Relaxed structures from a DFT study of atomic Cl adsorbed on hydroxylated hexagonal La2O3(0001), with 10.0 OH per nm²

They can include metastable forms and reference structures, such as a clean host or a free molecule. Learned potentials proposed many of the starting structures, and made any amorphous part.

A slab (ClH12La36O60, net moment 1 μB), relaxed in r2SCAN+rVV10 with the first 45 atoms held:
109
Lattice="11.7859 0 0 -5.893 10.2069 0 0 0 29" pbc="T T F"
O 1.963 1.134 5
O 5.891 1.134 5
O 9.82 1.134 5
O -0.001 4.536 5
O 3.927 4.536 5
O 7.856 4.536 5
O -1.966 7.938 5
O 1.963 7.938 5
O 5.891 7.938 5
La -0.001 2.267 5.603
La 3.928 2.267 5.603
La 7.856 2.267 5.603
La -1.965 5.67 5.603
La 1.963 5.67 5.603
La 5.892 5.67 5.603
La -3.93 9.072 5.603
La -0.001 9.072 5.603
La 3.928 9.072 5.603
O 3.926 0 7.106
O 7.855 0 7.106
O 11.784 0 7.106
O 1.962 3.402 7.106
O 5.891 3.402 7.106
O 9.82 3.402 7.106
O -0.002 6.805 7.106
O 3.926 6.805 7.106
O 7.855 6.805 7.106
La 1.96 1.131 8.585
La 5.888 1.131 8.585
La 9.817 1.131 8.585
La -0.005 4.533 8.585
La 3.924 4.533 8.585
La 7.853 4.533 8.585
La -1.969 7.936 8.585
La 1.96 7.936 8.585
La 5.888 7.936 8.585
O -0.004 2.265 9.241
O 3.924 2.265 9.241
O 7.853 2.265 9.241
O -1.968 5.668 9.241
O 1.96 5.668 9.241
O 5.889 5.668 9.241
O -3.933 9.07 9.241
O -0.004 9.07 9.241
O 3.924 9.07 9.241
O 1.903 1.135 11.005
O 5.893 1.05 11.012
O 9.873 1.151 11.011
O 5.891 7.994 10.994
O 3.99 4.566 11.111
O 7.786 4.561 11.108
O -1.933 7.906 11.101
O 1.925 7.905 11.115
O -0.018 4.558 11.296
La 3.899 2.209 11.691
La 7.87 2.213 11.689
La 2.048 5.628 11.726
La -2.074 5.65 11.74
La -3.915 9.082 11.739
La -0.007 9.085 11.68
La 3.921 9.095 11.725
La 0.005 2.209 11.786
La 5.892 5.808 11.751
O 5.871 2.777 13.209
O -4.088 7.143 13.248
O 5.919 10.07 13.166
O 2.381 3.17 13.291
O 4.068 7.231 13.296
O 3.678 0.202 13.363
O 8.134 0.183 13.371
O 9.314 3.161 13.358
H 5.884 3.646 13.687
O 0.011 8.621 14.007
O -1.704 5.802 14.095
O 1.706 5.799 14.07
O -0.051 1.97 14.301
O 5.874 5.163 14.262
La 5.873 0.757 14.766
La 3.66 4.561 14.824
La 8.097 4.611 14.822
La 5.91 7.613 14.84
La 2.097 1.267 14.878
La 9.58 1.28 14.915
La 0.003 4.47 14.91
La 2.072 7.937 14.901
La -1.984 7.922 15.026
O -4.134 9.173 15.618
O 4.261 2.364 15.728
O 7.434 2.443 15.731
O 4.353 9.301 15.72
O 1.814 3.655 16.244
O 3.874 6.543 16.242
O 0.034 6.721 16.199
O -1.811 3.518 16.289
O 7.912 6.464 16.314
O 1.695 9.885 16.355
O -1.247 9.746 16.455
H 3.997 9.193 16.609
H -4.131 9.394 16.566
H 4.025 2.185 16.651
H 7.487 2.238 16.67
H 1.019 9.762 17.035
H 1.876 3.199 17.096
H -1.852 10.14 17.102
H -1.845 3.547 17.249
H 3.808 6.493 17.2
H 0.059 6.787 17.158
H 7.906 6.663 17.254
Cl 2.179 1.039 17.885

A slab (ClH12La36O60, net moment 1 μB), relaxed in r2SCAN+rVV10 with the first 45 atoms held:
109
Lattice="11.7859 0 0 -5.893 10.2069 0 0 0 29" pbc="T T F"
O 1.963 1.134 5
O 5.891 1.134 5
O 9.82 1.134 5
O -0.001 4.536 5
O 3.927 4.536 5
O 7.856 4.536 5
O -1.966 7.938 5
O 1.963 7.938 5
O 5.891 7.938 5
La -0.001 2.267 5.603
La 3.928 2.267 5.603
La 7.856 2.267 5.603
La -1.965 5.67 5.603
La 1.963 5.67 5.603
La 5.892 5.67 5.603
La -3.93 9.072 5.603
La -0.001 9.072 5.603
La 3.928 9.072 5.603
O 3.926 0 7.106
O 7.855 0 7.106
O 11.784 0 7.106
O 1.962 3.402 7.106
O 5.891 3.402 7.106
O 9.82 3.402 7.106
O -0.002 6.805 7.106
O 3.926 6.805 7.106
O 7.855 6.805 7.106
La 1.96 1.131 8.585
La 5.888 1.131 8.585
La 9.817 1.131 8.585
La -0.005 4.533 8.585
La 3.924 4.533 8.585
La 7.853 4.533 8.585
La -1.969 7.936 8.585
La 1.96 7.936 8.585
La 5.888 7.936 8.585
O -0.004 2.265 9.241
O 3.924 2.265 9.241
O 7.853 2.265 9.241
O -1.968 5.668 9.241
O 1.96 5.668 9.241
O 5.889 5.668 9.241
O -3.933 9.07 9.241
O -0.004 9.07 9.241
O 3.924 9.07 9.241
O 5.884 1.04 11.008
O 1.906 1.144 11.012
O 9.878 1.167 11.021
O 5.89 8.005 10.992
O 3.979 4.566 11.104
O 7.779 4.573 11.097
O -1.929 7.888 11.098
O 1.933 7.893 11.116
O -0.008 4.558 11.346
La 3.909 2.214 11.687
La 7.856 2.221 11.701
La 5.884 5.815 11.738
La -3.901 9.078 11.725
La -0.002 9.069 11.668
La 3.918 9.109 11.724
La 0.002 2.208 11.779
La -2.086 5.637 11.773
La 2.062 5.629 11.768
O 5.846 2.742 13.196
O -5.756 10.066 13.214
O -4.065 7.188 13.269
O 4.056 7.314 13.293
O 3.682 0.147 13.381
O 8.1 0.201 13.354
O 2.461 3.119 13.37
O 9.21 3.189 13.401
H 5.867 3.632 13.626
O 0.021 8.542 13.982
O 1.778 5.704 14.14
O -1.724 5.771 14.135
O 5.834 5.181 14.153
O -0.113 2.002 14.28
La 5.883 0.685 14.725
La 2.053 1.246 14.796
La 5.909 7.685 14.804
La 8.007 4.617 14.897
La 2.097 7.881 14.902
La 9.497 1.306 14.968
La -0.014 4.467 14.972
La 3.745 4.494 14.979
La -1.983 7.894 15.024
O 7.382 2.393 15.695
O 4.446 9.39 15.75
O 4.178 2.138 15.775
O -4.096 9.287 15.816
O 3.866 6.64 16.195
O 0.045 6.675 16.212
O 1.745 3.435 16.313
O -1.855 3.531 16.328
O 7.894 6.622 16.298
O 1.761 9.838 16.294
O -1.097 9.604 16.527
H 4.489 2.422 16.648
H 7.073 2.594 16.592
H 4.006 9.181 16.582
H -4.075 8.891 16.693
H 1.109 9.79 17.004
H 7.572 6.278 17.141
H 4.169 6.372 17.072
H -1.695 10.134 17.061
H 0.039 6.853 17.156
H 1.928 3.355 17.253
H -2.011 3.541 17.276
Cl 5.711 4.381 17.442

A slab (ClH12La36O60, net moment 1 μB), relaxed in r2SCAN+rVV10 with the first 45 atoms held:
109
Lattice="11.7859 0 0 -5.893 10.2069 0 0 0 29" pbc="T T F"
O 1.963 1.134 5
O 5.891 1.134 5
O 9.82 1.134 5
O -0.001 4.536 5
O 3.927 4.536 5
O 7.856 4.536 5
O -1.966 7.938 5
O 1.963 7.938 5
O 5.891 7.938 5
La -0.001 2.267 5.603
La 3.928 2.267 5.603
La 7.856 2.267 5.603
La -1.965 5.67 5.603
La 1.963 5.67 5.603
La 5.892 5.67 5.603
La -3.93 9.072 5.603
La -0.001 9.072 5.603
La 3.928 9.072 5.603
O 3.926 0 7.106
O 7.855 0 7.106
O 11.784 0 7.106
O 1.962 3.402 7.106
O 5.891 3.402 7.106
O 9.82 3.402 7.106
O -0.002 6.805 7.106
O 3.926 6.805 7.106
O 7.855 6.805 7.106
La 1.96 1.131 8.585
La 5.888 1.131 8.585
La 9.817 1.131 8.585
La -0.005 4.533 8.585
La 3.924 4.533 8.585
La 7.853 4.533 8.585
La -1.969 7.936 8.585
La 1.96 7.936 8.585
La 5.888 7.936 8.585
O -0.004 2.265 9.241
O 3.924 2.265 9.241
O 7.853 2.265 9.241
O -1.968 5.668 9.241
O 1.96 5.668 9.241
O 5.889 5.668 9.241
O -3.933 9.07 9.241
O -0.004 9.07 9.241
O 3.924 9.07 9.241
O 5.898 1.05 11.019
O 1.912 1.161 10.991
O 9.853 1.168 10.993
O 5.879 7.949 10.972
O 3.972 4.563 11.114
O -1.917 7.887 11.122
O 1.94 7.908 11.149
O 7.807 4.546 11.179
O -0.004 4.582 11.17
La -0.023 2.248 11.748
La 3.892 2.212 11.675
La 7.857 2.179 11.693
La -2.022 5.645 11.747
La 5.877 5.791 11.746
La -3.973 9.096 11.733
La 0.003 9.066 11.662
La 2.028 5.627 11.76
La 3.988 9.123 11.761
O -5.734 10.128 13.149
O 5.848 2.768 13.216
O 2.398 3.153 13.26
O 9.427 3.168 13.279
O -4.083 7.148 13.294
O 4.062 7.242 13.282
O 3.532 0.12 13.429
O 8.191 0.267 13.423
H 5.867 3.64 13.69
O 0.008 8.736 13.995
O 1.674 5.813 14.148
O -1.69 5.865 14.145
O -0.317 2.642 14.213
O 5.841 5.166 14.254
La 1.745 1.264 14.611
La 5.814 0.789 14.817
La 3.618 4.541 14.841
La 8.069 4.732 14.796
La 5.891 7.668 14.799
La 2.091 8.017 14.884
La -2.072 8.057 14.91
La 9.6 1.366 15.018
La -0.033 4.784 15.389
O 4.282 9.31 15.604
O 3.962 2.183 15.69
O 7.352 2.529 15.653
O -4.126 9.302 15.738
O 3.901 6.586 16.196
O 7.836 6.563 16.261
O 0.04 7.031 16.315
O 1.697 10.002 16.335
O -2.086 3.753 16.392
O 1.97 3.944 16.496
H 3.789 2.266 16.633
H 7.492 2.437 16.602
H 4.129 9.261 16.556
H -4.434 9.512 16.629
O -1.164 9.641 16.583
H -0.123 7.692 16.998
H 3.751 6.471 17.139
H 1.106 9.885 17.088
H -1.88 10.066 17.063
Cl 0.11 1.41 17.203
H 1.717 3.303 17.172
H 7.902 6.684 17.21
H -1.956 3.499 17.311
